Relaxed structures: NbZn on amorphous SiO2

The learned potential PET-MAD made the oxide and the electrode by melting and quenching. DFT then relaxed the atoms toward forces of 0.1 eV/Å.

A periodic stack of oxide and electrode (Nb37O68Si34Zn36), relaxed in r2SCAN:
175
Lattice="10.5 0 0 0 10.5 0 0 0 25.0813" pbc="T T T"
Si 6.472 5.178 0.439
O 8.859 2.959 0.508
Si 3.724 6.242 0.541
O 5.271 9.937 0.678
O 7.832 10.107 0.847
Si 4.001 0.461 0.909
O 2.914 4.857 0.855
O 5.238 6.011 1.009
Si 0.222 7.405 0.953
O 9.097 7.464 0.998
O 0.592 5.831 1.056
O 0.825 3.123 1.273
O 2.693 10.084 1.276
O 3.205 7.497 1.377
O 7.655 5.194 1.547
Si 1.487 4.594 1.578
Si 9.835 2.596 1.744
O 9.672 1 2.137
O 4.166 1.55 2.107
Si 8.32 6.553 2.091
O 0.931 8.309 2.127
Si 2.51 8.73 2.117
Si 8.189 0.266 2.295
O 7.257 1.537 2.653
O 7.116 7.375 2.768
O 9.398 3.529 2.986
O 1.597 4.617 3.198
O 9.498 6.32 3.166
O 5.604 3.414 3.418
O 3.287 9.03 3.538
O 7.912 9.705 3.531
Si 4.413 2.25 3.559
Si 6.714 2.3 3.974
O 3.374 6.525 3.953
Si 7.242 8.302 4.079
O 3.021 2.681 4.268
O 5.443 1.36 4.539
Si 4.058 7.944 4.484
Si 9.379 3.558 4.604
Si 1.819 3.74 4.551
O 5.657 8.273 4.625
Si 9.6 6.524 4.759
O 7.968 2.75 4.923
O 0.403 3.028 4.983
O 0.667 6.933 5.088
O 8.376 7.604 5.091
Si 2.245 6.457 5.192
O 9.248 5.026 5.304
O 2.221 4.893 5.653
O 3.169 7.701 5.923
Zn 7.646 10.223 7.572
Zn 5.221 0.472 7.709
Zn 9.827 0.806 7.669
Zn 1.476 10.031 7.721
Zn 3.726 8.485 7.923
Zn 1.501 1.889 8.125
Zn 7.87 7.326 8.104
Zn 7.605 2.148 8.333
Zn 3.913 2.591 8.458
Zn 5.468 6.483 8.48
Zn 0.881 4.381 8.766
Zn 8.492 4.682 8.776
Zn 3.41 5.053 8.862
Zn 5.88 4.071 9.001
Zn 10.124 6.522 8.982
Zn 9.35 8.99 9.242
Zn 1.456 8.226 9.379
Nb 6.068 9.052 9.351
Zn 9.913 2.543 9.553
Nb 3.371 10.491 9.827
Zn 8.405 0.563 10.288
Nb 5.599 1.46 10.259
Zn 0.657 0.185 10.404
Nb 4.035 7.466 10.531
Nb 2.177 2.754 10.573
Nb 7.258 6.324 10.598
Nb 1.749 5.901 10.851
Nb 7.585 3.264 11.016
Zn 9.855 7.43 11.325
Nb 4.49 4.734 11.432
Nb 9.912 4.66 11.36
Nb 7.323 8.958 11.674
Nb 1.91 8.478 12.104
Nb 4.585 9.732 12.197
Nb 10.027 1.864 12.284
Zn 2.142 0.697 12.606
Nb 4.441 2.239 12.604
Zn 5.635 7.062 12.744
Nb 7.11 1.096 12.786
Nb 10 9.646 12.898
Nb 1.716 3.724 13.013
Nb 6.381 4.419 13.346
Nb 8.206 6.441 13.284
Nb 3.175 6.127 13.51
Nb 0.394 6.395 13.747
Nb 9.254 3.571 14.027
Zn 4.17 8.381 14.408
Nb 6.769 9.101 14.453
Nb 4.334 0.596 14.794
Nb 3.803 3.739 14.793
Nb 1.664 9.191 14.769
Nb 8.826 0.532 14.89
Nb 0.961 1.686 14.895
Zn 9.338 8.286 15.132
Nb 6.611 2.397 15.203
Nb 5.807 6.365 15.521
Nb 8.517 5.393 15.73
Nb 1.135 4.595 15.776
Nb 3.018 6.744 16.168
Zn 9.487 2.71 16.578
Zn 0.259 7.029 16.578
Zn 10.423 10.182 16.797
Zn 2.509 0.333 16.853
Nb 4.638 9.121 16.923
Nb 6.806 0.457 16.975
Zn 4.453 2.087 17.041
Nb 7.289 8.34 16.954
Zn 6.232 4.198 17.111
Zn 1.952 2.659 17.299
Zn 3.684 4.5 17.491
Zn 1.864 8.633 17.695
Zn 5.136 6.525 18.093
Zn 1.761 5.924 18.345
O 7.072 0.92 18.856
O 9.3 1.988 19.612
Si 6.681 8.62 19.647
O 1.673 2.036 19.826
O 6.14 7.008 19.89
Si 7.747 1.669 20.07
O 4.361 2.57 20.157
O 6.961 3.063 20.377
O 1.373 5.798 20.386
Si 0.148 2.111 20.464
O 5.737 9.583 20.733
Si 2.958 2.208 20.858
O 7.911 8.72 20.875
Si 5.513 3.335 21.024
O 5.229 4.924 21.088
O 0.036 3.582 21.194
Si 6.158 6.225 21.317
O 7.662 0.803 21.464
O 0.169 0.864 21.471
Si 1.294 4.527 21.524
O 3.089 7.393 21.613
O 2.558 3.553 21.709
Si 1.58 6.884 21.658
Si 7.034 9.815 21.744
O 3.2 0.957 21.843
O 7.635 5.722 21.768
O 0.604 8.123 21.937
O 5.539 7.26 22.407
O 5.349 2.77 22.547
O 1.29 5.642 22.713
Si 4.062 7.706 22.875
Si 0.122 0.638 23.053
O 7.78 2.998 23.209
Si 8.33 5.903 23.223
O 9 7.343 23.245
Si 3.101 0.224 23.279
Si 10.216 8.354 23.295
O 3.829 9.266 23.267
O 6.803 9.62 23.378
O 9.647 9.876 23.351
O 1.53 0.105 23.603
O 10.251 2.084 23.671
O 9.435 4.771 23.666
Si 6.317 2.72 23.827
Si 9.145 3.209 24.021
O 3.655 6.693 24.072
O 7.106 5.943 24.26
O 3.707 1.1 24.515
O 6.408 1.339 24.585
O 0.641 8.017 24.591
Si 6.608 10.288 24.864
O 5.93 3.76 25

A periodic stack of oxide and electrode (Nb37O68Si34Zn36), relaxed in r2SCAN:
175
Lattice="10.5 0 0 0 10.5 0 0 0 27.0428" pbc="T T T"
O 1.597 7.512 0.086
Si 6.717 8.979 0.06
O 6.066 7.516 0.267
O 4.507 5.355 0.475
Si 2.749 8.505 0.634
Si 4.416 3.793 0.884
O 5.947 3.282 0.998
O 8.596 4.045 1.023
Si 10.002 4.865 1.139
Si 5.074 6.681 1.215
O 0.816 3.959 1.436
O 6.659 9.862 1.411
O 3.805 7.641 1.51
O 2.196 9.675 1.589
Si 7.377 3.263 1.765
O 7.833 1.727 1.874
O 1.638 1.656 2.249
O 3.447 3.661 2.184
Si 1.885 3.241 2.415
O 9.822 5.898 2.37
Si 7.431 0.291 2.48
O 5.924 6.231 2.523
Si 1.949 0.178 2.817
O 8.783 10.035 2.895
O 7.064 3.928 3.221
Si 6.622 5.402 3.735
O 0.76 10.083 3.714
O 3.214 0.333 3.825
O 6.485 0.555 3.758
O 1.63 3.708 3.939
Si 9.552 6.357 3.892
O 9.836 7.918 4.006
Si 9.8 9.504 4.019
O 7.989 6.093 4.276
O 4.22 7.651 4.503
O 5.474 5.305 4.901
O 0.139 5.661 4.877
O 9.984 1.99 4.983
Si 1.412 4.724 5.169
Si 6.205 0.519 5.346
Si 3.328 0.583 5.425
Si 4.248 6.245 5.371
O 2.809 5.523 5.46
O 9.317 9.982 5.494
O 4.793 1.274 5.66
O 5.97 9.43 5.716
Si 4.593 8.588 5.813
Si 9.091 1.002 5.996
O 2.051 1.395 5.979
O 7.486 1.206 6.103
Si 0.653 2.195 6.157
O 3.391 9.615 6.151
O 1.031 3.745 6.42
O 4.641 7.182 6.74
O 10.123 1.441 7.245
Zn 3.103 5.037 8.897
Zn 7.783 5.821 8.944
Nb 5.135 6.816 8.947
Zn 5.123 9.929 9.012
Zn 5.76 4.196 9.085
Zn 9.96 7.367 9.141
Zn 1.206 0.088 9.445
Zn 10.151 4.83 9.361
Zn 2.647 8.268 9.725
Zn 6.977 0.884 9.78
Zn 4.499 2.048 9.809
Nb 7.353 8.375 9.801
Zn 9.244 10.274 9.792
Zn 10.121 2.199 9.897
Zn 8.086 3.677 10.309
Zn 3.347 0.097 10.628
Zn 2.046 3.287 10.557
Nb 1.515 6.129 10.877
Zn 4.159 4.521 11.077
Nb 5.01 8.239 11.133
Nb 0.341 8.762 11.309
Zn 9.242 6.425 11.523
Zn 6.14 2.781 11.566
Nb 6.49 6.059 11.695
Nb 1.093 1.197 11.987
Nb 8.512 1.23 11.99
Nb 10.311 3.912 12.021
Nb 5.798 0.006 12.357
Nb 7.889 8.671 12.368
Zn 3.57 6.426 12.608
Nb 3.811 1.881 12.764
Nb 2.979 9.285 12.903
Nb 7.864 4.09 13.173
Zn 5.011 4.431 13.438
Nb 0.958 6.874 13.43
Nb 1.968 3.901 13.595
Nb 10.398 9.63 13.686
Nb 5.582 7.674 14.033
Zn 8.316 6.632 14.147
Nb 9.854 2.084 14.257
Zn 7.822 10.477 14.339
Nb 6.307 2.176 14.398
Nb 1.976 0.956 14.577
Zn 10.103 4.82 14.676
Zn 3.511 5.916 15.005
Nb 4.826 10.354 15.17
Nb 2.324 8.569 15.356
Nb 3.85 3.027 15.588
Nb 6.173 5.462 15.689
Zn 10.064 7.797 15.671
Zn 8.247 3.54 15.849
Nb 7.336 8.37 16.016
Nb 10.114 0.075 16.305
Nb 1.042 3.144 16.322
Nb 1.376 5.943 16.494
Nb 7.614 0.896 16.784
Nb 4.412 7.642 16.947
Zn 2.359 0.549 17.131
Nb 9.019 5.73 17.255
Nb 5.113 1.312 17.375
Nb 6.287 3.633 17.676
Nb 3.734 4.878 17.69
Zn 1.229 8.736 17.841
Zn 9.358 2.693 17.959
Nb 9.073 8.386 18.076
Nb 6.595 6.329 18.21
Zn 6.255 9.392 18.251
Zn 2.916 2.505 18.541
Zn 3.711 9.612 18.591
Zn 1.014 4.467 18.685
Zn 2.666 6.955 18.92
Zn 8.704 0.285 19.017
O 8.648 6.553 19.293
Zn 4.818 3.914 19.946
Si 10.176 9.087 20.471
O 0.122 2.286 20.722
O 10.114 4.919 20.775
Si 9.358 6.373 20.755
O 0.012 7.489 20.943
O 0.939 10.175 20.897
Si 0.806 1.097 21.646
Si 9.971 3.522 21.569
O 8.421 3.212 21.782
O 9.11 9.307 21.764
O 8.186 6.379 21.89
O 2.107 1.893 22.27
O 5.874 3.008 22.285
O 7.603 0.77 22.482
Si 7.363 2.336 22.608
O 2.979 7.21 22.606
O 5.807 7.47 22.566
O 10.248 0.886 22.881
Si 8.941 10.421 22.879
O 0.281 3.647 22.979
O 2.704 4.568 22.963
Si 7.119 6.635 23.071
Si 1.826 3.209 23.223
Si 4.397 7.651 23.349
O 6.514 5.257 23.65
Si 2.754 6.001 23.734
Si 6.005 3.758 23.786
O 4.337 9.146 23.935
O 7.293 2.817 24.187
O 7.811 7.39 24.318
O 8.788 9.828 24.357
O 4.165 6.453 24.483
O 2.184 2.749 24.731
O 4.709 3.522 24.676
O 1.568 6.061 24.83
O 4.085 0.952 25.101
Si 8.77 8.415 25.118
Si 3.658 2.476 25.334
O 10.252 7.814 25.261
Si 4.433 9.906 25.355
O 5.928 9.782 25.944
Si 0.694 6.752 26.018
O 3.414 9.221 26.395
O 8.226 8.713 26.613
O 10.292 5.65 26.796
O 3.635 2.847 26.888

A periodic stack of oxide and electrode (Nb37O68Si34Zn36), relaxed in r2SCAN:
175
Lattice="10.5 0 0 0 10.5 0 0 0 27.7564" pbc="T T T"
O 5.813 9.022 0.025
O 5.151 1.639 0.348
O 8.234 8.604 0.947
Si 9.63 7.775 1.062
O 3.083 0.425 1.349
Si 6.746 9.08 1.323
Si 5.74 1.491 1.844
O 0.075 8.825 1.801
O 9.832 6.387 1.923
O 6.562 0.101 1.96
O 6.31 7.918 2.33
O 6.359 2.922 2.401
O 0.949 0.534 2.584
O 1.936 6.186 2.608
O 4.098 4.54 2.711
Si 2.547 0.865 2.857
O 4.434 1.759 2.912
Si 0.389 5.818 3.046
Si 0.005 9.845 3.027
O 0.325 4.207 3.249
Si 4.992 3.314 3.276
Si 3.297 5.799 3.413
O 9.035 10.42 3.502
O 2.133 2.318 3.555
O 4.341 7.011 3.618
Si 5.866 7.519 3.8
O 3.089 10.236 3.928
Si 0.774 2.965 4.21
O 0.587 9.088 4.33
O 9.905 2.139 4.523
O 0.009 6.445 4.493
O 6.8 6.401 4.552
O 6.065 8.857 4.7
O 5.215 3.569 4.83
Si 8.95 0.862 4.851
O 2.812 5.425 4.891
O 7.4 1.254 5.247
Si 3.386 10.189 5.524
O 4.522 0.875 5.677
O 1.342 3.393 5.68
Si 0.482 9.504 5.886
O 9.703 0.013 6.05
Si 10.361 6.55 6.097
Si 6.061 1.108 6.231
Si 2.221 4.653 6.17
Si 7.158 6.259 6.155
O 4.112 8.904 6.26
Si 5.748 8.855 6.307
O 1.907 10.231 6.259
Si 5.192 3.846 6.439
O 8.775 6.177 6.4
O 0.163 8.079 6.64
O 6.299 5 6.719
O 1.047 5.64 6.811
O 3.643 4.195 6.916
O 6.497 7.559 6.914
O 6.354 10.197 7.008
O 5.841 2.483 7.075
Zn 0.253 7.717 9.326
Zn 8.596 2.384 9.524
Zn 7.5 4.597 9.611
Zn 0.044 0.081 9.752
Zn 7.749 9.791 9.827
Zn 8.244 7.119 9.973
Nb 2.786 1.118 10.061
Nb 10.218 5.003 10.149
Zn 2.452 4.245 10.249
Zn 4.855 9.633 10.159
Zn 5.104 4.041 10.425
Zn 4.387 7.018 10.356
Nb 2.251 9.117 10.673
Nb 6.088 1.44 10.906
Nb 0.423 2.612 10.863
Nb 1.688 6.681 11.458
Nb 9.842 8.655 11.644
Nb 8.748 0.857 11.699
Nb 6.73 5.88 11.814
Nb 6.597 8.887 12.065
Nb 3.444 2.516 12.176
Nb 8.462 3.597 12.277
Zn 3.887 5.295 12.338
Nb 1.04 0.639 12.357
Zn 9.644 6.098 12.42
Nb 3.897 0.107 12.752
Nb 4.263 7.939 12.859
Zn 5.791 3.56 13
Nb 1.059 4.316 12.992
Zn 1.711 8.713 13.276
Nb 6.761 1.04 13.436
Zn 8.004 7.304 13.702
Zn 8.552 9.606 13.968
Nb 9.763 2.29 14.258
Zn 3.58 3.931 14.496
Nb 5.817 5.865 14.53
Zn 2.141 1.831 14.591
Nb 2.899 6.577 14.738
Nb 0.077 7.298 14.831
Zn 0.259 10.125 14.788
Nb 9.002 5.093 14.889
Nb 5.796 9.04 14.852
Zn 7.142 3.211 15.124
Nb 4.918 1.553 15.23
Nb 2.934 9.663 15.543
Nb 1.139 4.302 15.778
Nb 8.116 0.718 16.077
Nb 7.732 7.785 16.315
Nb 0.481 1.395 16.724
Zn 9.112 3.351 16.93
Nb 4.022 4.715 16.979
Zn 10.269 9.012 17.036
Nb 7.012 5.238 17.094
Nb 3.131 1.937 17.211
Nb 1.88 6.97 17.239
Nb 4.724 7.318 17.167
Nb 9.704 6.097 17.395
Nb 5.351 10.04 17.441
Nb 6.231 2.23 17.578
Zn 8.075 9.62 18.242
Zn 2.535 9.871 18.185
Zn 1.444 4.292 18.358
Zn 8.946 1.572 18.665
Zn 6.991 7.372 18.871
O 0.893 8.939 19.078
Zn 1.352 1.767 19.244
Zn 8.055 3.976 19.177
Zn 3.362 6.012 19.291
Zn 3.782 3.357 19.444
Zn 5.682 5.017 19.362
Zn 4.39 0.918 19.508
Zn 4.473 8.634 19.547
Zn 6.87 0.382 19.972
Zn 6.114 2.705 20.385
Si 0.566 9.178 20.616
O 0.786 0.29 21.034
O 7.092 7.878 21.189
O 9.581 8.82 21.171
Si 8.014 9.334 21.425
O 1.721 8.458 21.529
O 4.477 8.231 21.834
O 2.971 6.175 21.901
O 5.542 5.774 21.958
Si 5.889 7.366 22.136
O 1.394 2.422 22.316
Si 2.927 7.765 22.276
Si 0.9 0.895 22.527
O 3.657 3.767 22.595
Si 4.14 5.297 22.65
O 7.86 9.507 23.089
Si 2.251 3.367 23.31
O 10.088 0.723 23.52
O 1.836 0.054 23.609
O 1.4 4.691 23.736
O 6.296 7.549 23.681
O 2.784 7.884 23.883
O 4.244 5.759 24.21
Si 7.203 8.725 24.337
Si 0.565 0.028 24.683
O 2.587 2.583 24.676
Si 3.435 6.916 25.024
O 10.321 6.304 25.081
Si 1.048 5.248 25.235
O 0.197 9.06 25.229
O 8.317 8.04 25.303
O 6.168 9.595 25.251
Si 9.851 7.741 25.709
O 2.28 6.128 25.844
O 0.748 1.118 25.883
Si 1.679 2.458 26.015
O 4.319 7.82 26.012
O 0.859 3.882 26.143
Si 5.055 9.218 26.38
O 3.933 10.386 26.589
O 2.695 2.202 27.235
O 10.061 7.521 27.292
Si 3.681 1.019 27.732
